Relaxed structures: I41/amd ThCl4(101) on Pm-3m BaSnO3(110)

1 cell of ThCl4(101) on 2 of BaSnO3(110), with [1-1-1] along [1-11]; the film is strained by +2.9% and −3.0% in the plane and −0.4% along its normal. The learned potential PET-MAD placed the film on the substrate, for up to three pairs of terminations. DFT then relaxed up to 6 Å on each side of the interface, with the rest of the substrate held and the rest of the film rigid, and the same atoms of each slab alone.

The interface (14 Ba, 32 Cl, 42 O, 14 Sn and 8 Th atoms), relaxed in r2SCAN+rVV10:
110
Lattice="4.1233 5.8312 0 -4.1233 5.8312 0 0 0 56" pbc="T T F"
O -2.061 4.471 6.977
O 2.063 4.471 6.977
Ba 0.001 5.684 7.986
Ba 0.001 11.515 7.986
O 0.001 2.621 8.129
O 0.001 8.452 8.129
Sn -2.06 2.974 8.226
Sn 2.063 2.974 8.226
O -2.061 7.136 9.425
O 2.062 7.136 9.425
O -2.065 4.23 9.797
O 2.058 4.23 9.797
O -0.001 0.017 11.056
Ba -0.003 2.889 11.107
Sn -2.062 5.826 11.06
O -0.001 5.848 11.056
Sn 2.061 5.826 11.06
Ba -0.002 8.72 11.107
O -2.062 4.373 12.529
O 2.062 4.373 12.529
O -2.062 7.289 12.529
O 2.062 7.289 12.529
Ba 0 0 13.987
Sn -2.062 2.916 13.987
O 0 2.916 13.987
Sn 2.062 2.916 13.987
Ba 0 5.831 13.987
O 0 8.747 13.987
O -2.062 4.373 15.445
O 2.062 4.373 15.445
O -2.062 7.289 15.445
O 2.062 7.289 15.445
O 0 0 16.903
Ba 0 2.916 16.903
Sn -2.062 5.831 16.903
O 0 5.831 16.903
Sn 2.062 5.831 16.903
Ba 0 8.747 16.903
O -2.062 4.373 18.36
O 2.062 4.373 18.36
O -2.062 7.289 18.36
O 2.062 7.289 18.36
Ba 0 0 19.818
Sn -2.062 2.916 19.818
O 0 2.916 19.818
Sn 2.062 2.916 19.818
Ba 0 5.831 19.818
O 0 8.747 19.818
O -2.062 4.373 21.276
O 2.062 4.373 21.276
O -2.062 7.289 21.276
O 2.062 7.289 21.276
O 0.014 0.023 22.743
Ba -0.004 2.904 22.706
Sn 2.062 5.82 22.731
O -0.014 5.854 22.743
Ba 0.004 8.736 22.706
Sn -2.062 5.836 22.756
O 2.061 4.205 23.932
O -2.061 4.341 24.163
O 2.061 7.136 24.323
O -2.061 7.175 24.381
O -0.036 2.792 25.573
Sn 2.061 2.994 25.554
O 0.036 8.627 25.573
Sn 2.062 8.743 25.588
Ba 0.009 5.765 25.792
Ba -0.01 11.595 25.794
O 2.059 4.557 26.653
O -2.058 4.344 27.1
Cl 2.059 7.299 27.793
Cl -2.061 7.328 28.097
Cl 0.511 4.721 29.144
Cl -0.506 10.538 29.125
Th -2.058 3.925 29.186
Th -2.06 8.661 30.642
Cl -0.521 2.187 30.928
Cl 0.523 8.03 30.954
Cl -2.062 5.848 31.204
Cl 2.096 5.179 32.043
Cl -2.093 8.159 33.503
Cl 2.089 7.621 34.059
Cl -3.55 5.135 34.409
Cl -0.532 5.126 34.386
Th 2.077 4.755 34.826
Th -2.05 3.453 36.231
Cl -0.545 8.885 36.636
Cl 0.56 3.089 36.672
Cl 2.074 6.42 36.998
Cl -2.017 5.882 37.554
Cl -2.093 3.067 39.1
Cl -2.035 8.36 39.656
Cl 0.573 5.874 40.006
Cl 3.591 5.866 39.983
Th -2.046 5.494 40.423
Th 2.074 4.192 41.828
Cl -0.545 3.793 42.233
Cl 0.56 9.659 42.269
Cl -2.049 7.16 42.595
Cl 2.106 6.621 43.151
Cl 2.039 3.809 44.714
Cl -2.009 3.132 45.17
Cl -3.554 6.573 45.528
Cl -0.492 6.614 45.552
Th 2.099 6.201 46.086
Th -2.022 4.899 47.238
Cl -0.503 10.304 47.841
Cl 0.58 4.522 47.884
Cl 2.117 7.971 48.262
Cl -2.059 6.727 49.035

The strained slab of I41/amd ThCl4(101) alone (32 Cl and 8 Th atoms), relaxed in r2SCAN+rVV10:
40
Lattice="4.1233 5.8312 0 -4.1233 5.8312 0 0 0 34.56" pbc="T T F"
Cl 2.109 8.029 6.563
Cl -2.105 6.79 7.35
Cl -0.561 10.206 7.718
Cl 0.532 4.476 7.806
Th -2.079 4.025 8.355
Th -2.079 8.544 9.527
Cl -0.554 2.337 10.072
Cl 0.518 8.153 10.071
Cl -2.091 5.774 10.438
Cl 2.102 5.101 10.907
Cl -2.099 8.127 12.468
Cl 2.083 7.588 13.023
Cl -3.557 5.103 13.374
Cl -0.538 5.094 13.351
Th 2.071 4.723 13.791
Th -2.056 3.421 15.195
Cl 0.554 3.057 15.636
Cl -0.551 8.853 15.6
Cl 2.068 6.388 15.963
Cl -2.023 5.85 16.519
Cl -2.099 3.035 18.064
Cl -2.041 8.328 18.62
Cl 3.585 5.833 18.948
Cl 0.567 5.842 18.971
Th -2.052 5.462 19.388
Th 2.067 4.16 20.792
Cl -0.551 3.761 21.197
Cl 0.554 9.627 21.233
Cl -2.055 7.127 21.56
Cl 2.1 6.589 22.116
Cl 2.033 3.777 23.678
Cl -2.015 3.1 24.134
Cl -3.56 6.54 24.493
Cl -0.498 6.582 24.516
Th 2.093 6.169 25.05
Th -2.028 4.866 26.202
Cl 0.574 4.49 26.848
Cl -0.509 10.271 26.805
Cl 2.111 7.938 27.226
Cl -2.065 6.695 27.999
